Relaxed surfaces of Zr2MoIn (Fm-3m)

Miller indices refer to the conventional cell with roughly a = 6.9 Å. A slab's termination, or an adsorbate's site, needn't be the most stable one. Unless it was free, the lattice is the bulk crystal's, which may come from another functional.

A (110) slab (6 In, 6 Mo and 12 Zr atoms), relaxed in r2SCAN:
24
Lattice="4.8626 0 0 0 6.8768 0 0 0 27.1565" pbc="T T F"
In 0 3.438 7.376
Zr 2.431 1.639 7.525
Zr 2.431 5.237 7.525
Mo 0 0 7.763
Zr 0 1.716 9.9
Mo 2.431 3.438 9.888
Zr 0 5.161 9.9
In 2.431 0 9.993
In 0 3.438 12.346
Mo 0 0 12.386
Zr 2.431 1.728 12.375
Zr 2.431 5.149 12.375
In 2.431 0 14.811
Zr 0 1.71 14.781
Mo 2.431 3.438 14.77
Zr 0 5.166 14.781
In 0 3.438 17.163
Mo 0 0 17.268
Zr 2.431 1.723 17.256
Zr 2.431 5.154 17.256
Mo 2.431 3.438 19.394
Zr 0 1.799 19.632
Zr 0 5.078 19.632
In 2.431 0 19.78

A (111) slab (8 In, 8 Mo and 16 Zr atoms), relaxed in r2SCAN:
32
Lattice="4.8626 0 0 0 8.4223 0 0 0 30.8812" pbc="T T F"
In 0 2.852 7.619
Zr 2.431 1.213 8.442
Zr 0 5.783 8.509
Mo 2.431 4.193 9.515
Mo 0 0.033 9.636
Zr 2.431 6.987 10.315
Zr 0 2.845 10.473
In 2.431 1.373 11.424
In 0 5.657 11.455
Zr 2.431 4.217 12.445
Zr 0 0.01 12.492
Mo 0 2.815 13.462
Mo 2.431 7.02 13.455
Zr 2.431 1.398 14.426
Zr 0 5.621 14.434
In 2.431 4.213 15.418
In 0 8.421 15.463
Zr 2.431 7.013 16.447
Zr 0 2.813 16.455
Mo 2.431 1.396 17.419
Mo 0 5.613 17.426
Zr 2.431 4.201 18.389
Zr 0 8.417 18.437
In 2.431 6.977 19.426
In 0 2.838 19.457
Zr 2.431 1.367 20.408
Zr 0 5.646 20.566
Mo 2.431 4.178 21.245
Mo 0 0.018 21.366
Zr 0 2.998 22.439
Zr 2.431 6.85 22.372
In 2.431 1.359 23.263

A (331) slab (14 In, 14 Mo and 28 Zr atoms), relaxed in r2SCAN:
56
Lattice="9.7252 0 0 2.4313 10.5978 0 0 0 26.0435" pbc="T T F"
In 4.992 3.104 7.525
Zr 2.344 1.75 8.085
Zr 7.74 1.957 8.083
Mo 4.527 0.232 8.524
Mo 9.603 0.116 8.615
Zr 4.814 9.08 8.686
Zr 9.714 9.106 8.723
In 2.372 7.242 8.893
In 7.289 7.288 8.868
Zr 9.693 5.473 9.404
Zr 4.86 5.582 9.392
Mo 2.467 3.949 9.977
Mo 7.32 3.885 10.002
Zr 4.837 2.276 10.32
Zr 9.782 2.34 10.356
In 7.316 0.691 10.725
In 2.448 0.588 10.778
Zr 2.412 9.478 10.993
Zr 7.283 9.487 10.982
Mo 9.707 7.766 11.315
Mo 4.867 7.764 11.359
Zr 2.443 6.126 11.726
Zr 7.302 6.115 11.702
In 4.88 4.533 12.279
In 9.731 4.565 12.312
Zr 2.441 2.868 12.646
Zr 7.314 2.852 12.708
Mo 4.852 1.12 13.008
Mo 9.735 1.111 13.036
Zr 9.705 9.977 13.336
Zr 4.853 9.961 13.397
In 7.288 8.264 13.732
In 2.414 8.296 13.764
Zr 4.851 6.703 14.318
Zr 9.717 6.714 14.341
Mo 2.427 5.065 14.685
Mo 7.312 5.063 14.728
Zr 9.737 3.342 15.061
Zr 4.881 3.351 15.05
In 7.272 1.54 15.318
In 2.414 1.643 15.265
Zr 7.238 10.489 15.687
Zr 2.457 10.553 15.723
Mo 9.699 8.944 16.041
Mo 4.827 8.88 16.066
Zr 7.326 7.355 16.639
Zr 2.434 7.246 16.651
In 9.73 5.541 17.176
In 4.922 5.587 17.15
Zr 7.305 3.723 17.321
Mo 4.985 2.115 17.429
Zr 2.48 3.749 17.358
Mo 10.061 1.999 17.519
Zr 6.848 0.274 17.961
Zr 2.518 0.481 17.959
In 2.302 9.725 18.518

A (210) slab (14 In, 14 Mo and 28 Zr atoms), relaxed in r2SCAN:
56
Lattice="6.8768 0 0 0 15.3769 0 0 0 25.7638" pbc="T T F"
Zr 1.676 2.276 7.743
Zr 5.2 2.276 7.743
In 3.438 15.317 8.132
In 0 7.833 8.216
Mo 0 0.345 8.432
Mo 3.438 7.586 8.658
Zr 1.768 5.496 9.031
Zr 5.109 5.496 9.031
Zr 1.662 13.053 9.078
Zr 5.215 13.053 9.078
In 3.438 10.695 9.368
Mo 3.438 3.071 9.795
Mo 0 10.999 9.858
In 0 3.215 9.953
Zr 1.734 8.501 10.54
Zr 5.143 8.501 10.54
Zr 1.696 0.785 10.568
Zr 5.181 0.785 10.568
Mo 3.438 13.83 11.272
Mo 0 6.154 11.377
In 3.438 6.243 11.382
In 0 13.803 11.406
Zr 1.761 11.49 12.006
Zr 5.116 11.49 12.006
Zr 1.77 3.894 12.146
Zr 5.107 3.894 12.146
Mo 0 1.538 12.882
In 3.438 1.538 12.882
In 0 9.226 12.882
Mo 3.438 9.226 12.882
Zr 1.77 14.558 13.618
Zr 5.107 14.558 13.618
Zr 1.761 6.962 13.758
Zr 5.116 6.962 13.758
In 0 4.65 14.358
In 3.438 12.209 14.382
Mo 0 12.298 14.387
Mo 3.438 4.622 14.492
Zr 1.696 2.291 15.196
Zr 5.181 2.291 15.196
Zr 1.734 9.952 15.224
Zr 5.143 9.952 15.224
In 0 15.237 15.81
Mo 0 7.453 15.906
Mo 3.438 0.004 15.969
In 3.438 7.757 16.396
Zr 1.662 5.399 16.685
Zr 5.215 5.399 16.685
Zr 1.768 12.957 16.733
Zr 5.109 12.957 16.733
Mo 3.438 10.866 17.106
Mo 0 2.731 17.331
In 0 10.619 17.548
In 3.438 3.135 17.632
Zr 1.676 0.799 18.021
Zr 5.2 0.799 18.021
